NaK2AgO2 (I4/mmm)

This crystal was derived from CsK2AgO2 (I4mm; itself a constructed crystal) by replacing Cs by Na.

How was it computed?
We optimised the atoms and lattice with plane-wave r2SCAN in VASP, keeping the symmetry. For comparison we relaxed it with the hybrid HSE06 (VASP), PBEsol (Quantum ESPRESSO) and the machine-learned potential PET-OMat-S.

Computing times, on virtual CPUs of a shared Intel Xeon server
Method | k-points | One run
r2SCAN (VASP) | 6×6×6 | not given
PBEsol (Quantum ESPRESSO) | 6×6×6 | 2.5 min on 2 CPUs
v2-sregTM (VASP) | 6×6×6 | not given
r2SCAN+D3(BJ) (VASP) | 6×6×6 | not given
HSE12s (VASP) | 3×3×3 | not given
HSE06 (VASP) | 3×3×3 | not given
PET-OMat-S | n/a | under 1 s on 1 CPU
One run is the wall time to compute the 6-atom cell from scratch, at fixed geometry with those k-points, plus any analysis of its bands, orbitals and charges, which differs between methods. Semilocal runs correct the energies, forces and stresses of HSE12s (VASP) and HSE06 (VASP) for a coarse k-mesh, and a single run's time leaves them out.

The HSE06 k-mesh is coarse, which can put its gap about 0.05 eV off.

Where are the atoms?
The crystal is tetragonal (I4/mmm). Its primitive cell in extended XYZ format, in Å:
6
Lattice="-5.5256 0 0 0 5.5256 0 2.7628 -2.7628 -4.1609" pbc="T T T"
O -2.763 2.763 -2.33
O 0 0 -2.477
K -2.763 0 -2.404
K 0 2.763 -2.404
Ag -2.763 2.763 -0.323
Na 0 0 -0.323

K has 4 O at 2.76 Å.

What does the calculation predict?
Property | r2SCAN | HSE06 | PBEsol | PET-OMat-S
Band gap (eV) | 1.50 | 2.39 | 1.17 | n/a
Formation energy (eV/atom) | −1.046 | −0.901 | −0.930 | n/a
Volume per atom (Å³) | 21.17 | 21.55 | 20.90 | 22.19
Bulk modulus (GPa) | n/a | n/a | n/a | 29
Harmonic-mean electron mass (m_e) | 0.832 | 0.851 | n/a | n/a
Harmonic-mean hole mass (m_e) | 2.30 | 2.15 | n/a | n/a

In r2SCAN the gap is indirect; the valence edge is mainly O p and Ag d; the conduction edge is mainly Ag d and O p.

What is known of its stability?
At 0 K, PBEsol finds it unstable, with imaginary vibration at the zone centre (down to 26i cm⁻¹), though PBEsol in the program VASP finds no imaginary vibration at the zone centre.